Relaxed structures from a DFT study of H2S adsorbed on hydroxylated wurtzite ZnO(0001), with 5.6 bridging OH per nm²

They can include metastable forms and reference structures, such as a clean host or a free molecule. Learned potentials proposed many of the starting structures, and made any amorphous part.

A slab (H14O54SZn48), relaxed in r2SCAN+rVV10 with the first 54 atoms held:
117
Lattice="11.174 0 0 -5.587 9.677 0 0 0 29" pbc="T T F"
H 0.863 1.576 5
H 6.45 1.576 5
H 0.863 4.802 5
H 6.45 4.801 5
H 0.863 8.027 5
H 6.45 8.027 5
O 0.86 1.577 5.964
O 6.447 1.577 5.964
O 3.672 3.197 5.997
O 9.259 3.197 5.997
O 0.86 4.803 5.964
O 6.447 4.803 5.964
O -1.915 6.423 5.997
O 3.672 6.423 5.997
O 0.86 8.028 5.964
O 6.447 8.029 5.964
O -1.915 9.648 5.997
O 3.672 9.649 5.997
Zn 4.475 1.585 6.592
Zn 10.062 1.585 6.592
Zn 1.898 3.19 6.626
Zn 7.486 3.19 6.626
Zn -1.112 4.81 6.592
Zn 4.475 4.81 6.592
Zn -3.688 6.416 6.626
Zn 1.899 6.416 6.626
Zn -1.112 8.036 6.592
Zn 4.475 8.036 6.592
Zn -3.688 9.642 6.626
Zn 1.898 9.642 6.626
O 4.606 1.587 8.586
O 10.193 1.587 8.586
O 1.752 3.179 8.559
O 7.339 3.179 8.559
O -0.981 4.812 8.586
O 4.606 4.812 8.586
O 1.752 6.405 8.559
O 7.339 6.405 8.559
O -0.981 8.038 8.586
O 4.606 8.038 8.586
O -3.836 9.63 8.559
O 1.752 9.63 8.559
Zn 3.638 3.2 9.166
Zn 9.225 3.2 9.166
Zn -1.949 6.425 9.166
Zn 3.638 6.425 9.166
Zn -1.949 9.651 9.166
Zn 3.638 9.651 9.166
Zn 0.864 1.565 9.272
Zn 6.451 1.565 9.272
Zn 0.864 4.791 9.272
Zn 6.451 4.79 9.272
Zn 0.864 8.016 9.272
Zn 6.451 8.016 9.272
O 3.597 0.015 11.139
O 3.62 3.181 11.127
O 9.236 3.222 11.11
O -2.011 6.451 11.131
O 3.564 9.635 11.146
O 0.851 1.536 11.199
O 6.473 1.565 11.234
O 0.885 4.802 11.224
O 6.448 4.832 11.217
O 3.612 6.376 11.15
O 6.449 8.004 11.225
O 0.905 8.017 11.253
Zn 10.128 1.575 11.701
Zn -1.029 4.854 11.7
Zn 4.544 8.019 11.707
Zn -1.032 8.062 11.662
Zn 4.576 1.605 11.792
Zn 1.792 3.141 11.838
Zn 7.398 3.22 11.821
Zn 4.566 4.767 11.802
Zn 1.812 6.39 11.932
Zn -3.822 9.616 11.907
Zn 7.362 6.411 11.984
Zn 1.771 9.649 11.986
O 10.074 1.594 13.628
O -1.001 4.967 13.64
O 4.46 8.003 13.639
O -1.021 8.159 13.589
O 4.628 1.634 13.748
O 7.52 3.298 13.741
O 4.545 4.669 13.745
O 1.736 3.061 13.782
O -3.847 9.596 13.886
O 1.813 6.33 13.992
O 7.398 6.439 13.979
O 1.731 9.658 14.07
Zn 3.629 0.056 14.252
Zn -1.815 3.29 14.282
Zn 3.693 9.648 14.347
Zn 0.784 4.659 14.362
Zn 3.76 6.335 14.379
Zn -1.868 6.557 14.351
Zn 0.735 7.947 14.418
Zn 0.669 1.519 14.528
Zn 6.449 1.794 14.495
Zn 3.588 3.139 14.528
Zn 6.231 8.013 14.586
Zn 6.356 4.775 14.661
O -0.27 3.342 15.663
O 5.306 6.427 15.723
O 5.291 9.67 15.685
O 6.317 3.18 15.938
O -0.548 7.091 15.882
O -1.27 9.563 16.173
H -1.106 8.616 16.422
H -0.244 6.445 16.526
H 10.795 0.027 16.642
H 5.661 3.147 16.64
H -0.461 3.417 16.603
H 1.832 2.982 16.698
H 5.172 6.378 16.673
H 3.851 0.419 16.836
S 3.165 2.819 16.771

A slab (H12O54Zn48), relaxed in r2SCAN+rVV10 with the first 54 atoms held:
114
Lattice="11.174 0 0 -5.587 9.677 0 0 0 29" pbc="T T F"
H 0.863 1.576 5
H 6.45 1.576 5
H 0.863 4.802 5
H 6.45 4.801 5
H 0.863 8.027 5
H 6.45 8.027 5
O 0.86 1.577 5.964
O 6.447 1.577 5.964
O 3.672 3.197 5.997
O 9.259 3.197 5.997
O 0.86 4.803 5.964
O 6.447 4.803 5.964
O -1.915 6.423 5.997
O 3.672 6.423 5.997
O 0.86 8.028 5.964
O 6.447 8.029 5.964
O -1.915 9.648 5.997
O 3.672 9.649 5.997
Zn 4.475 1.585 6.592
Zn 10.062 1.585 6.592
Zn 1.898 3.19 6.626
Zn 7.486 3.19 6.626
Zn -1.112 4.81 6.592
Zn 4.475 4.81 6.592
Zn -3.688 6.416 6.626
Zn 1.899 6.416 6.626
Zn -1.112 8.036 6.592
Zn 4.475 8.036 6.592
Zn -3.688 9.642 6.626
Zn 1.898 9.642 6.626
O 4.606 1.587 8.586
O 10.193 1.587 8.586
O 1.752 3.179 8.559
O 7.339 3.179 8.559
O -0.981 4.812 8.586
O 4.606 4.812 8.586
O 1.752 6.405 8.559
O 7.339 6.405 8.559
O -0.981 8.038 8.586
O 4.606 8.038 8.586
O -3.836 9.63 8.559
O 1.752 9.63 8.559
Zn 3.638 3.2 9.166
Zn 9.225 3.2 9.166
Zn -1.949 6.425 9.166
Zn 3.638 6.425 9.166
Zn -1.949 9.651 9.166
Zn 3.638 9.651 9.166
Zn 0.864 1.565 9.272
Zn 6.451 1.565 9.272
Zn 0.864 4.791 9.272
Zn 6.451 4.79 9.272
Zn 0.864 8.016 9.272
Zn 6.451 8.016 9.272
O 3.587 3.199 11.127
O 9.171 3.208 11.126
O -2.015 6.433 11.11
O 3.569 6.427 11.136
O -1.987 9.656 11.112
O 3.585 9.664 11.138
O 0.875 1.556 11.241
O 6.487 1.573 11.23
O 0.892 4.795 11.241
O 6.467 4.789 11.231
O 0.904 8.022 11.227
O 6.455 8.001 11.224
Zn 4.574 1.588 11.675
Zn 10.126 1.603 11.705
Zn -1.04 4.829 11.669
Zn 4.555 4.82 11.685
Zn -1.018 8.03 11.661
Zn 4.543 8.041 11.689
Zn 1.788 3.171 11.925
Zn -3.786 9.597 11.896
Zn 7.374 3.186 11.973
Zn 1.771 6.418 11.984
Zn 7.372 6.397 11.959
Zn 1.778 9.635 11.98
O 4.545 1.61 13.596
O 4.5 4.839 13.613
O -1.058 4.896 13.581
O -1.046 8.062 13.561
O 4.507 8.075 13.621
O 10.125 1.672 13.652
O -3.755 9.554 13.896
O 1.789 3.111 13.97
O 7.398 3.198 13.973
O 1.756 6.389 14.027
O 7.369 6.396 13.951
O 1.801 9.639 13.983
Zn 9.298 0.029 14.322
Zn 3.724 3.206 14.313
Zn 3.689 6.454 14.334
Zn -1.842 9.658 14.292
Zn 0.751 1.454 14.374
Zn -1.864 3.305 14.378
Zn 0.694 4.744 14.448
Zn -1.894 6.487 14.375
Zn 6.26 7.996 14.547
Zn 6.274 1.595 14.586
Zn 6.251 4.808 14.569
Zn 0.616 8.034 14.638
O 5.27 0.048 15.682
O 10.927 0.08 15.67
O 5.279 3.244 15.691
O 5.262 6.474 15.698
O -0.502 3.776 15.836
O -0.621 6.822 15.865
H -0.446 6.031 16.387
H -0.208 3.147 16.5
H 10.851 0.099 16.628
H 5.164 3.243 16.645
H -0.464 9.535 16.611
H 5.158 6.502 16.653
